Relaxed point defects in MgTiRh (P4/nmm)

Each is one defect in a periodic cell, named by the atoms that it adds and removes. Nearby atoms may have rearranged, and its site needn't be the most stable one. Unless it was free, the lattice is the bulk crystal's, which may come from another functional.

One Rh vacancy (Mg18Rh17Ti18), relaxed in r2SCAN:
53
Lattice="9.2915 0 0 0 9.2915 0 0 0 10.1511" pbc="T T T"
Mg 0.774 0.774 1.13
Mg 3.87 0.774 1.111
Mg 6.97 0.774 1.111
Mg 0.774 3.87 1.111
Mg 3.878 3.878 1.123
Mg 6.962 3.878 1.123
Mg 0.774 6.97 1.111
Mg 3.878 6.962 1.123
Mg 6.962 6.962 1.123
Rh 2.333 2.333 2.788
Rh 5.42 2.322 2.805
Rh 8.507 2.333 2.788
Rh 2.322 5.42 2.805
Rh 5.42 5.42 2.81
Rh 8.518 5.42 2.805
Rh 2.333 8.507 2.788
Rh 5.42 8.518 2.805
Rh 8.507 8.507 2.788
Ti 0.774 0.774 4.105
Ti 3.858 0.774 4.183
Ti 6.982 0.774 4.183
Ti 0.774 3.858 4.183
Ti 3.868 3.868 4.189
Ti 6.972 3.868 4.189
Ti 0.774 6.982 4.183
Ti 3.868 6.972 4.189
Ti 6.972 6.972 4.189
Ti 2.29 2.29 5.994
Ti 5.42 2.317 5.975
Ti 8.55 2.29 5.994
Ti 2.317 5.42 5.975
Ti 5.42 5.42 5.985
Ti 8.523 5.42 5.975
Ti 5.42 8.523 5.975
Ti 2.29 8.55 5.994
Ti 8.55 8.55 5.994
Rh 3.862 0.774 7.349
Rh 6.978 0.774 7.349
Rh 0.774 3.862 7.349
Rh 0.774 6.978 7.349
Rh 3.855 3.855 7.351
Rh 6.985 3.855 7.351
Rh 3.855 6.985 7.351
Rh 6.985 6.985 7.351
Mg 2.319 2.319 9.027
Mg 5.42 2.329 9.037
Mg 8.522 2.319 9.027
Mg 2.329 5.42 9.037
Mg 5.42 5.42 9.019
Mg 8.511 5.42 9.037
Mg 2.319 8.522 9.027
Mg 5.42 8.511 9.037
Mg 8.522 8.522 9.027
